Relaxed structures from a DFT study of Si at the coincidence interface of Mo(110) with β-Si3N4(0001)

They can include metastable forms and reference structures, such as a clean host or a free molecule. Learned potentials proposed many of the starting structures, and made any amorphous part.

A periodic cell (Mo89N64Si49), relaxed in r2SCAN with the first 43 atoms held:
202
Lattice="0 7.7175 0 -13.6428 0 0 -1.589 -1.1952 25.0863" pbc="T T T"
Mo -8.42 0.877 0.298
Mo -11.044 1.123 0.42
Mo -5.679 1.087 0.377
Mo -12.134 3.573 0.398
Mo -6.43 3.648 0.365
Mo -1.152 3.65 0.389
Mo -9.145 3.692 0.401
Mo -12.894 6.326 0.419
Mo -1.97 6.362 0.403
Mo -0.095 1.065 0.539
Mo -3.803 3.901 0.468
Mo -4.747 6.328 0.488
Mo -2.956 1.171 0.599
Mo -10.226 6.048 0.669
Mo -7.429 6.262 0.733
N -11.529 1.501 22.033
N -2.222 1.028 22.066
N -6.637 1.457 22.091
Si -14.833 2.458 22.116
N -9.056 4.964 22.099
N -4.761 5.199 22.065
N -13.46 5.405 22.12
Si -10.848 -0.092 22.189
Si -8.401 1.648 22.213
Si -4.013 3.615 22.18
N -2.261 3.849 22.215
Si -1.586 5.47 22.223
Si -7.99 6.339 22.232
N -9.079 0.025 22.329
N -4.514 -0.034 23.431
Si -12.052 2.371 23.426
N -13.751 2.521 23.428
Si -2.784 0.249 23.51
Si -5.623 1.343 23.496
Si -12.49 5.491 23.542
Si -5.175 6.053 23.508
N -11.491 -0.788 23.635
N -8.998 2.539 23.582
N -4.45 2.666 23.573
N -11.335 4.028 23.596
Si -9.538 4.213 23.588
N -6.906 6.341 23.62
N -2.11 6.243 23.74
Mo -10.15 2.353 2.587
Mo -7.411 2.397 2.609
Mo -0.168 4.973 2.607
Mo -11.98 7.513 2.648
Mo -6.502 -0.113 2.729
Mo -12.902 2.391 2.7
Mo -4.703 2.435 2.677
Mo -1.973 2.444 2.659
Mo -11.077 4.906 2.687
Mo -8.313 4.922 2.748
Mo -5.595 4.963 2.728
Mo -2.886 5.008 2.682
Mo -9.254 7.54 2.685
Mo -1.072 7.537 2.675
Mo -3.808 7.555 2.682
Mo -13.801 1.112 4.89
Mo -11.068 1.097 4.904
Mo -8.347 1.106 4.9
Mo -5.605 1.113 4.894
Mo -2.892 1.118 4.923
Mo -11.984 3.662 4.9
Mo -9.251 3.659 4.894
Mo -6.515 3.671 4.909
Mo -3.779 3.691 4.911
Mo -1.065 3.695 4.908
Mo -12.89 6.25 4.892
Mo -10.157 6.244 4.916
Mo -4.706 6.249 4.923
Mo -7.432 6.254 4.924
Mo -1.971 6.26 4.914
Mo -11.984 -0.179 7.127
Mo -9.245 -0.177 7.12
Mo -6.514 -0.18 7.14
Mo -3.779 -0.175 7.141
Mo -1.064 -0.164 7.139
Mo -12.892 2.404 7.134
Mo -10.152 2.386 7.112
Mo -7.417 2.397 7.109
Mo -1.972 2.401 7.133
Mo -11.078 4.964 7.123
Mo -8.325 4.956 7.15
Mo -5.598 4.976 7.134
Mo -2.875 4.994 7.149
Mo -4.712 2.419 7.152
Mo -13.795 4.963 7.153
Mo -5.625 1.044 9.31
Mo -11.069 1.125 9.33
Mo -8.301 1.145 9.325
Mo -9.253 3.676 9.332
Si -6.54 3.706 9.305
Mo -12.878 6.251 9.339
Mo -2.904 1.076 9.367
Mo -13.824 1.172 9.371
Mo -11.932 3.668 9.388
Mo -3.762 3.704 9.359
Mo -1.082 3.702 9.391
Mo -10.147 6.238 9.366
Mo -7.42 6.238 9.366
Mo -4.744 6.216 9.421
Mo -1.989 6.275 9.413
Mo -4.771 2.473 11.318
Mo -9.163 -0.147 11.397
Mo -1.048 -0.169 11.548
Mo -12.015 -0.143 11.471
Mo -7.381 2.41 11.498
Mo -8.256 4.792 11.531
Mo -13.589 4.967 11.496
Mo -6.47 -0.073 11.644
Mo -10.186 2.338 11.591
Mo -12.883 2.371 11.578
Mo -10.94 5.06 11.625
Mo -3.792 -0.077 11.737
Mo -2.114 2.27 11.724
Mo -5.645 4.992 11.653
Mo -2.856 5.008 11.653
N -2.367 0.677 13.132
N -11.556 1.402 13.339
N -2.373 3.65 13.354
N -6.802 1.315 13.453
Si -4.117 3.518 13.481
N -9.177 4.98 13.478
N -4.674 5.2 13.486
Si -1.348 6.107 13.465
Si -8.027 6.318 13.549
Si -10.899 -0.317 13.572
Si -8.534 1.586 13.574
Si -14.316 3.35 13.582
N -9.174 -0.051 13.656
N -13.672 5 13.787
N -4.609 0.016 14.716
Si -2.849 0.254 14.802
Si -5.71 1.401 14.829
Si -12.051 2.216 14.843
N -11.373 3.844 14.834
Si -9.623 4.071 14.882
Si -5.264 6.098 14.855
N -13.793 2.459 14.967
N -8.919 2.476 15.004
N -4.626 2.775 14.959
Si -12.447 5.209 15.01
N -7.024 6.249 14.97
N -2.041 6.438 14.995
N -11.459 6.65 15.025
N -2.335 1.085 16.279
N -11.597 1.397 16.331
N -6.634 1.427 16.34
Si -1.233 2.455 16.325
Si -4.05 3.67 16.346
N -2.282 3.879 16.277
N -4.779 5.279 16.333
Si -10.864 -0.2 16.421
N -9.105 -0.01 16.395
Si -8.391 1.607 16.411
N -9.124 4.897 16.359
N -13.439 5.294 16.444
Si -1.558 5.487 16.375
Si -8.048 6.29 16.397
N -4.572 0.014 17.734
Si -2.814 0.212 17.743
Si -5.62 1.433 17.767
Si -12.117 2.267 17.757
N -13.889 2.407 17.774
N -8.868 2.473 17.843
N -4.555 2.843 17.796
N -11.395 3.878 17.791
Si -9.629 4.065 17.808
Si -5.287 6.118 17.779
N -7.053 6.278 17.832
N -2.054 6.335 17.816
Si -12.439 5.298 17.859
N -11.373 6.704 17.87
N -2.291 1.032 19.2
N -11.607 1.44 19.208
N -6.601 1.464 19.225
Si -1.231 2.445 19.216
Si -4.036 3.671 19.247
N -2.276 3.867 19.235
N -9.105 4.909 19.247
N -4.799 5.263 19.22
Si -10.844 -0.151 19.291
N -9.085 0.024 19.316
Si -8.365 1.634 19.288
N -13.437 5.345 19.286
Si -1.567 5.481 19.276
Si -8.04 6.317 19.289
Si -2.802 0.191 20.648
Si -12.103 2.321 20.623
N -13.869 2.448 20.639
N -11.36 -0.963 20.746
N -4.563 0.003 20.675
Si -5.609 1.428 20.661
N -8.863 2.484 20.727
N -4.523 2.814 20.688
N -11.384 3.932 20.712
Si -9.606 4.089 20.702
Si -12.429 5.352 20.708
Si -5.281 6.104 20.668
N -7.04 6.31 20.727
N -2.076 6.305 20.731

A periodic cell (Mo89N64Si49), relaxed in r2SCAN with the first 43 atoms held:
202
Lattice="0 7.7175 0 -13.6428 0 0 -1.589 -1.1952 25.0863" pbc="T T T"
Mo -8.42 0.877 0.298
Mo -11.044 1.123 0.42
Mo -5.679 1.087 0.377
Mo -12.134 3.573 0.398
Mo -6.43 3.648 0.365
Mo -1.152 3.65 0.389
Mo -9.145 3.692 0.401
Mo -12.894 6.326 0.419
Mo -1.97 6.362 0.403
Mo -0.095 1.065 0.539
Mo -3.803 3.901 0.468
Mo -4.747 6.328 0.488
Mo -2.956 1.171 0.599
Mo -10.226 6.048 0.669
Mo -7.429 6.262 0.733
N -11.529 1.501 22.033
N -2.222 1.028 22.066
N -6.637 1.457 22.091
Si -14.833 2.458 22.116
N -9.056 4.964 22.099
N -4.761 5.199 22.065
N -13.46 5.405 22.12
Si -10.848 -0.092 22.189
Si -8.401 1.648 22.213
Si -4.013 3.615 22.18
N -2.261 3.849 22.215
Si -1.586 5.47 22.223
Si -7.99 6.339 22.232
N -9.079 0.025 22.329
N -4.514 -0.034 23.431
Si -12.052 2.371 23.426
N -13.751 2.521 23.428
Si -2.784 0.249 23.51
Si -5.623 1.343 23.496
Si -12.49 5.491 23.542
Si -5.175 6.053 23.508
N -11.491 -0.788 23.635
N -8.998 2.539 23.582
N -4.45 2.666 23.573
N -11.335 4.028 23.596
Si -9.538 4.213 23.588
N -6.906 6.341 23.62
N -2.11 6.243 23.74
Mo -10.155 2.358 2.58
Mo -7.415 2.403 2.605
Mo -0.171 4.975 2.608
Mo -11.984 7.515 2.648
Mo -6.504 -0.107 2.722
Mo -12.906 2.392 2.706
Mo -4.705 2.437 2.679
Mo -1.977 2.444 2.659
Mo -11.083 4.911 2.688
Mo -5.597 4.967 2.727
Mo -2.883 5.01 2.683
Mo -9.253 7.548 2.688
Mo -1.074 7.536 2.674
Mo -3.812 7.553 2.682
Mo -8.316 4.927 2.751
Mo -13.808 1.117 4.894
Mo -11.08 1.102 4.902
Mo -8.362 1.11 4.889
Mo -5.612 1.122 4.89
Mo -2.874 1.116 4.923
Mo -11.994 3.663 4.895
Mo -9.269 3.668 4.905
Mo -6.518 3.675 4.913
Mo -3.782 3.694 4.914
Mo -1.069 3.7 4.914
Mo -10.179 6.248 4.906
Mo -12.895 6.252 4.888
Mo -7.442 6.256 4.926
Mo -4.709 6.257 4.921
Mo -1.974 6.266 4.91
Mo -11.996 -0.17 7.109
Mo -9.267 -0.17 7.12
Mo -6.523 -0.176 7.146
Mo -3.784 -0.161 7.137
Mo -12.903 2.406 7.128
Mo -10.174 2.386 7.114
Mo -7.432 2.408 7.118
Mo -4.695 2.405 7.126
Mo -1.98 2.413 7.138
Mo -13.815 4.964 7.127
Mo -8.36 4.965 7.121
Mo -5.601 4.982 7.148
Mo -1.056 -0.18 7.168
Mo -11.106 4.97 7.156
Mo -2.881 4.983 7.159
Mo -11.113 1.099 9.33
Mo -8.343 1.123 9.325
Mo -5.634 1.052 9.311
Mo -9.263 3.663 9.336
Mo -6.537 3.705 9.301
Mo -7.445 6.235 9.346
Si -12.917 6.291 9.298
Mo -2.892 1.112 9.372
Mo -13.835 1.184 9.369
Mo -11.963 3.673 9.393
Mo -3.79 3.695 9.387
Mo -1.052 3.74 9.398
Mo -10.169 6.224 9.361
Mo -4.72 6.249 9.429
Mo -2.013 6.277 9.412
Mo -9.194 -0.168 11.395
Mo -4.764 2.419 11.364
Mo -1.027 -0.185 11.544
Mo -12.071 -0.099 11.509
Mo -7.416 2.41 11.483
Mo -13.565 5.006 11.509
Mo -6.487 -0.095 11.623
Mo -10.2 2.332 11.586
Mo -12.91 2.385 11.589
Mo -8.34 4.834 11.564
Mo -10.999 5.006 11.57
Mo -5.678 5.056 11.64
Mo -3.795 -0.049 11.737
Mo -2.069 2.284 11.71
Mo -2.868 5.001 11.657
N -2.331 0.667 13.113
N -11.567 1.382 13.312
N -6.796 1.32 13.447
N -2.365 3.639 13.351
Si -4.113 3.514 13.492
N -9.113 4.973 13.528
N -4.66 5.182 13.493
Si -1.358 6.081 13.46
Si -10.89 -0.341 13.563
Si -8.535 1.588 13.573
Si -14.307 3.35 13.582
Si -7.999 6.33 13.571
N -9.169 -0.052 13.651
N -13.666 4.995 13.787
N -4.589 0.016 14.702
Si -2.83 0.252 14.791
Si -5.702 1.395 14.826
Si -12.048 2.204 14.832
N -11.361 3.831 14.827
Si -9.61 4.062 14.899
Si -5.24 6.095 14.854
N -13.785 2.455 14.965
N -8.918 2.463 15.012
N -4.618 2.767 14.969
Si -12.437 5.196 15.007
N -6.998 6.264 14.988
N -2.031 6.434 14.992
N -11.444 6.634 15.02
N -2.323 1.081 16.273
N -11.593 1.385 16.322
N -6.626 1.421 16.341
Si -1.225 2.452 16.323
Si -4.043 3.666 16.35
N -2.273 3.876 16.276
N -4.765 5.278 16.337
Si -10.854 -0.21 16.418
N -9.096 -0.02 16.396
Si -8.383 1.597 16.414
N -9.111 4.889 16.372
N -13.43 5.287 16.442
Si -1.549 5.483 16.374
Si -8.034 6.283 16.405
N -4.564 0.012 17.732
Si -2.806 0.21 17.738
Si -5.613 1.431 17.768
Si -12.111 2.259 17.751
N -13.882 2.403 17.772
N -8.863 2.463 17.845
N -4.549 2.84 17.8
N -11.388 3.87 17.789
Si -9.621 4.057 17.815
Si -5.278 6.116 17.78
N -7.044 6.274 17.841
N -2.045 6.333 17.814
Si -12.432 5.291 17.858
N -11.366 6.698 17.867
N -2.286 1.029 19.197
N -11.603 1.435 19.205
N -6.596 1.461 19.225
Si -1.226 2.443 19.214
Si -4.031 3.669 19.249
N -2.27 3.865 19.235
N -4.792 5.262 19.223
Si -10.84 -0.156 19.29
N -9.081 0.019 19.318
Si -8.361 1.629 19.29
N -9.1 4.904 19.251
N -13.432 5.341 19.284
Si -1.562 5.48 19.274
Si -8.035 6.312 19.293
Si -2.799 0.191 20.646
Si -12.101 2.318 20.621
N -13.867 2.446 20.639
N -11.359 -0.965 20.746
N -4.56 0.002 20.675
Si -5.606 1.427 20.662
N -8.861 2.481 20.727
N -4.521 2.813 20.69
N -11.382 3.93 20.711
Si -9.604 4.086 20.704
Si -12.428 5.35 20.708
Si -5.278 6.104 20.668
N -7.037 6.308 20.73
N -2.073 6.305 20.729

A periodic cell (Mo89N64Si49), relaxed in r2SCAN with the first 43 atoms held:
202
Lattice="0 7.7175 0 -13.6428 0 0 -1.589 -1.1952 25.0863" pbc="T T T"
Mo -8.42 0.877 0.298
Mo -11.044 1.123 0.42
Mo -5.679 1.087 0.377
Mo -12.134 3.573 0.398
Mo -6.43 3.648 0.365
Mo -1.152 3.65 0.389
Mo -9.145 3.692 0.401
Mo -12.894 6.326 0.419
Mo -1.97 6.362 0.403
Mo -0.095 1.065 0.539
Mo -3.803 3.901 0.468
Mo -4.747 6.328 0.488
Mo -2.956 1.171 0.599
Mo -10.226 6.048 0.669
Mo -7.429 6.262 0.733
N -11.529 1.501 22.033
N -2.222 1.028 22.066
N -6.637 1.457 22.091
Si -14.833 2.458 22.116
N -9.056 4.964 22.099
N -4.761 5.199 22.065
N -13.46 5.405 22.12
Si -10.848 -0.092 22.189
Si -8.401 1.648 22.213
Si -4.013 3.615 22.18
N -2.261 3.849 22.215
Si -1.586 5.47 22.223
Si -7.99 6.339 22.232
N -9.079 0.025 22.329
N -4.514 -0.034 23.431
Si -12.052 2.371 23.426
N -13.751 2.521 23.428
Si -2.784 0.249 23.51
Si -5.623 1.343 23.496
Si -12.49 5.491 23.542
Si -5.175 6.053 23.508
N -11.491 -0.788 23.635
N -8.998 2.539 23.582
N -4.45 2.666 23.573
N -11.335 4.028 23.596
Si -9.538 4.213 23.588
N -6.906 6.341 23.62
N -2.11 6.243 23.74
Mo -10.154 2.362 2.579
Mo -7.408 2.405 2.604
Mo -0.17 4.98 2.605
Mo -11.984 7.52 2.646
Mo -6.498 -0.101 2.719
Mo -12.903 2.397 2.699
Mo -4.701 2.442 2.677
Mo -1.973 2.449 2.66
Mo -11.08 4.914 2.685
Mo -8.31 4.928 2.747
Mo -5.591 4.971 2.728
Mo -2.882 5.015 2.678
Mo -1.073 7.543 2.674
Mo -9.248 7.553 2.683
Mo -3.807 7.559 2.684
Mo -13.805 1.126 4.894
Mo -11.072 1.111 4.899
Mo -8.351 1.118 4.884
Mo -5.601 1.127 4.896
Mo -2.877 1.13 4.918
Mo -11.992 3.678 4.896
Mo -9.25 3.672 4.889
Mo -6.508 3.681 4.917
Mo -3.773 3.702 4.915
Mo -1.066 3.708 4.91
Mo -12.891 6.261 4.891
Mo -10.17 6.26 4.899
Mo -7.428 6.264 4.92
Mo -4.703 6.265 4.918
Mo -1.969 6.274 4.918
Mo -11.993 -0.163 7.123
Mo -9.246 -0.163 7.111
Mo -6.512 -0.157 7.144
Mo -1.069 -0.151 7.146
Mo -12.897 2.417 7.131
Mo -10.158 2.405 7.103
Mo -7.418 2.42 7.116
Mo -4.678 2.421 7.136
Mo -11.078 4.973 7.123
Mo -8.347 4.983 7.114
Mo -5.581 4.993 7.149
Mo -3.765 -0.147 7.154
Mo -1.973 2.43 7.153
Mo -13.807 4.983 7.16
Mo -2.875 5.006 7.161
Mo -11.071 1.141 9.32
Mo -8.331 1.14 9.32
Mo -5.619 1.071 9.314
Mo -9.249 3.688 9.331
Mo -6.533 3.722 9.295
Mo -10.16 6.247 9.347
Mo -7.424 6.248 9.348
Mo -12.873 6.273 9.338
Mo -2.888 1.123 9.432
Mo -13.816 1.181 9.355
Mo -11.951 3.69 9.375
Mo -3.769 3.724 9.403
Mo -1.055 3.734 9.413
Mo -4.722 6.27 9.411
Mo -1.982 6.297 9.437
Mo -4.809 2.445 11.345
Mo -9.189 -0.135 11.397
Mo -12.021 -0.1 11.481
Mo -7.421 2.422 11.496
Mo -8.315 4.846 11.54
Mo -13.584 5.026 11.509
Mo -6.483 -0.098 11.626
Mo -1.026 -0.143 11.57
Mo -12.882 2.387 11.555
Mo -10.2 2.362 11.593
Mo -10.963 5.06 11.61
Mo -3.824 -0.113 11.711
Mo -2.904 5.04 11.651
Mo -5.646 5.064 11.656
Si -2.257 2.056 11.957
N -2.436 0.644 13.162
N -2.331 3.41 13.171
N -11.542 1.387 13.343
N -6.79 1.304 13.453
Si -14.244 3.314 13.507
Si -4.123 3.459 13.484
N -9.171 4.977 13.506
N -4.604 5.136 13.527
Si -1.347 6.117 13.465
Si -10.893 -0.328 13.578
Si -8.524 1.577 13.582
Si -8.017 6.31 13.567
N -9.165 -0.058 13.656
N -13.693 4.993 13.801
N -4.624 -0.024 14.749
Si -2.878 0.228 14.823
Si -5.711 1.366 14.842
Si -12.049 2.2 14.84
N -11.375 3.832 14.837
N -13.789 2.437 14.942
Si -9.626 4.06 14.894
Si -5.247 6.054 14.862
N -8.918 2.464 15.011
N -4.608 2.727 14.975
Si -12.453 5.195 15.013
N -7.013 6.22 14.979
N -2.042 6.43 14.998
N -11.458 6.635 15.026
N -2.28 3.864 16.24
N -2.337 1.071 16.281
N -11.593 1.384 16.331
Si -1.228 2.439 16.3
Si -4.047 3.644 16.349
N -4.779 5.248 16.349
Si -10.862 -0.213 16.423
N -9.102 -0.026 16.395
N -6.637 1.411 16.35
Si -8.392 1.593 16.417
N -9.125 4.884 16.37
N -13.439 5.281 16.449
Si -1.556 5.472 16.37
Si -8.043 6.272 16.403
N -4.57 -0.002 17.741
Si -2.812 0.199 17.745
Si -5.618 1.417 17.774
Si -12.118 2.256 17.753
N -13.891 2.398 17.761
N -8.87 2.461 17.848
N -4.549 2.824 17.804
N -11.396 3.867 17.794
Si -9.63 4.054 17.815
Si -5.285 6.101 17.783
N -7.051 6.266 17.838
N -2.054 6.32 17.813
Si -12.439 5.288 17.862
N -11.373 6.694 17.872
N -2.287 1.021 19.199
N -11.61 1.433 19.207
N -6.601 1.456 19.229
Si -1.23 2.436 19.208
Si -4.035 3.661 19.249
N -2.274 3.859 19.228
N -4.798 5.253 19.227
Si -10.845 -0.157 19.291
N -9.085 0.017 19.319
Si -8.365 1.626 19.292
N -9.105 4.902 19.25
N -13.436 5.338 19.288
Si -1.566 5.473 19.275
Si -8.04 6.31 19.292
Si -2.8 0.187 20.648
Si -12.105 2.317 20.621
N -13.87 2.445 20.636
N -11.36 -0.966 20.748
N -4.562 -0.001 20.677
Si -5.607 1.423 20.664
N -8.863 2.48 20.728
N -4.521 2.808 20.692
N -11.384 3.929 20.714
Si -9.606 4.085 20.704
Si -12.429 5.349 20.709
Si -5.281 6.1 20.668
N -7.039 6.307 20.729
N -2.076 6.3 20.73

A periodic cell (Mo90N64Si49), relaxed in r2SCAN with the first 43 atoms held:
203
Lattice="0 7.7175 0 -13.6428 0 0 -1.589 -1.1952 25.0863" pbc="T T T"
Mo -8.42 0.877 0.298
Mo -11.044 1.123 0.42
Mo -5.679 1.087 0.377
Mo -12.134 3.573 0.398
Mo -6.43 3.648 0.365
Mo -1.152 3.65 0.389
Mo -9.145 3.692 0.401
Mo -12.894 6.326 0.419
Mo -1.97 6.362 0.403
Mo -0.095 1.065 0.539
Mo -3.803 3.901 0.468
Mo -4.747 6.328 0.488
Mo -2.956 1.171 0.599
Mo -10.226 6.048 0.669
Mo -7.429 6.262 0.733
N -11.529 1.501 22.033
N -2.222 1.028 22.066
N -6.637 1.457 22.091
Si -14.833 2.458 22.116
N -9.056 4.964 22.099
N -4.761 5.199 22.065
N -13.46 5.405 22.12
Si -10.848 -0.092 22.189
Si -8.401 1.648 22.213
Si -4.013 3.615 22.18
N -2.261 3.849 22.215
Si -1.586 5.47 22.223
Si -7.99 6.339 22.232
N -9.079 0.025 22.329
N -4.514 -0.034 23.431
Si -12.052 2.371 23.426
N -13.751 2.521 23.428
Si -2.784 0.249 23.51
Si -5.623 1.343 23.496
Si -12.49 5.491 23.542
Si -5.175 6.053 23.508
N -11.491 -0.788 23.635
N -8.998 2.539 23.582
N -4.45 2.666 23.573
N -11.335 4.028 23.596
Si -9.538 4.213 23.588
N -6.906 6.341 23.62
N -2.11 6.243 23.74
Mo -10.168 2.36 2.57
Mo -7.418 2.402 2.59
Mo -0.187 4.975 2.598
Mo -12.001 7.515 2.632
Mo -6.508 -0.1 2.708
Mo -12.918 2.395 2.694
Mo -4.709 2.441 2.668
Mo -1.987 2.445 2.657
Mo -11.098 4.911 2.675
Mo -8.322 4.925 2.732
Mo -5.602 4.969 2.715
Mo -2.892 5.012 2.671
Mo -1.086 7.54 2.666
Mo -9.26 7.551 2.671
Mo -3.82 7.557 2.676
Mo -13.832 1.122 4.884
Mo -11.099 1.106 4.879
Mo -8.375 1.115 4.861
Mo -5.618 1.129 4.879
Mo -2.897 1.129 4.905
Mo -12.022 3.669 4.875
Mo -9.275 3.668 4.864
Mo -6.526 3.684 4.891
Mo -3.795 3.702 4.904
Mo -1.091 3.707 4.9
Mo -12.92 6.257 4.877
Mo -10.202 6.253 4.87
Mo -7.449 6.265 4.901
Mo -4.717 6.267 4.901
Mo -1.996 6.274 4.907
Mo -12.03 -0.168 7.097
Mo -9.291 -0.172 7.07
Mo -6.538 -0.159 7.101
Mo -1.108 -0.158 7.132
Mo -12.934 2.406 7.115
Mo -10.205 2.401 7.065
Mo -7.451 2.414 7.066
Mo -4.717 2.422 7.113
Mo -2.013 2.419 7.142
Mo -13.838 4.976 7.139
Mo -11.107 4.968 7.092
Mo -8.381 4.984 7.068
Mo -5.61 5.002 7.114
Mo -3.818 -0.151 7.156
Mo -2.905 4.997 7.152
Mo -8.408 1.084 9.208
Mo -6.544 3.776 9.221
Mo -11.111 1.124 9.313
Mo -5.678 1.114 9.321
Mo -11.985 3.66 9.346
Mo -9.265 3.663 9.281
Mo -10.221 6.234 9.285
Mo -12.929 6.267 9.314
Mo -7.462 6.271 9.293
Mo -2.934 1.125 9.379
Mo -13.861 1.172 9.371
Mo -3.828 3.741 9.406
Mo -1.114 3.712 9.395
Mo -4.745 6.295 9.405
Mo -2.036 6.293 9.428
Si -7.519 2.411 11.085
Mo -9.233 -0.194 11.414
Mo -4.863 2.489 11.373
Mo -8.45 4.877 11.43
Mo -12.042 -0.165 11.465
Mo -1.08 -0.166 11.548
Mo -13.65 4.959 11.471
Mo -11.067 4.98 11.46
Mo -6.534 -0.054 11.621
Mo -12.893 2.347 11.573
Mo -10.175 2.309 11.601
Mo -2.125 2.298 11.715
Mo -2.93 5.008 11.71
Mo -5.701 5.194 11.668
Mo -3.845 -0.031 11.769
N -2.38 0.675 13.125
Mo -7.137 3.393 13.192
N -11.52 1.371 13.36
N -2.363 3.615 13.389
Si -8.548 1.427 13.54
Si -4.117 3.464 13.507
N -4.616 5.153 13.535
Si -1.318 6.088 13.466
Si -7.856 6.282 13.542
Si -10.907 -0.356 13.562
N -6.781 1.239 13.599
Si -14.3 3.323 13.58
N -8.75 4.782 13.599
N -9.159 -0.204 13.676
N -13.648 4.969 13.782
N -4.536 -0.02 14.773
Si -2.795 0.242 14.809
Si -12.014 2.196 14.843
N -11.307 3.83 14.806
Si -5.665 1.307 14.93
Si -9.561 4.02 14.93
Si -5.18 6.071 14.894
N -13.751 2.45 14.974
N -8.844 2.415 15.007
N -4.629 2.738 15.01
Si -12.419 5.177 15.004
N -6.928 6.282 15.026
N -1.984 6.433 15.003
N -11.429 6.612 15.028
N -2.296 1.077 16.286
N -11.557 1.38 16.332
Si -1.195 2.444 16.331
N -2.249 3.861 16.289
Si -10.833 -0.225 16.422
N -9.073 -0.043 16.407
N -6.599 1.387 16.416
Si -8.347 1.562 16.444
Si -4.016 3.641 16.381
N -9.071 4.866 16.381
N -13.405 5.26 16.442
N -4.729 5.251 16.375
Si -1.523 5.47 16.378
Si -7.996 6.273 16.411
Si -2.78 0.2 17.748
N -4.537 -0.003 17.761
Si -5.585 1.413 17.822
Si -12.088 2.25 17.76
N -13.858 2.395 17.78
N -4.524 2.822 17.831
N -11.364 3.861 17.787
Si -9.599 4.044 17.826
Si -5.254 6.102 17.803
N -2.019 6.324 17.815
N -8.845 2.45 17.855
Si -12.413 5.279 17.861
N -7.022 6.26 17.857
N -11.35 6.689 17.871
N -2.267 1.023 19.203
N -11.588 1.429 19.213
Si -14.853 2.437 19.218
N -2.253 3.86 19.242
N -4.775 5.252 19.242
Si -10.828 -0.163 19.295
N -9.068 0.011 19.323
N -6.586 1.452 19.254
Si -8.349 1.619 19.305
Si -4.011 3.663 19.269
N -9.087 4.897 19.256
N -13.417 5.333 19.284
Si -1.546 5.473 19.278
Si -8.021 6.305 19.299
Si -2.79 0.187 20.649
Si -12.095 2.316 20.623
N -13.859 2.444 20.643
N -11.353 -0.969 20.748
N -4.551 -0.001 20.683
Si -5.596 1.422 20.682
N -8.86 2.478 20.73
N -4.51 2.805 20.7
N -11.376 3.927 20.711
Si -9.6 4.083 20.708
Si -12.422 5.347 20.713
Si -5.272 6.103 20.676
N -7.03 6.306 20.736
N -2.064 6.302 20.727
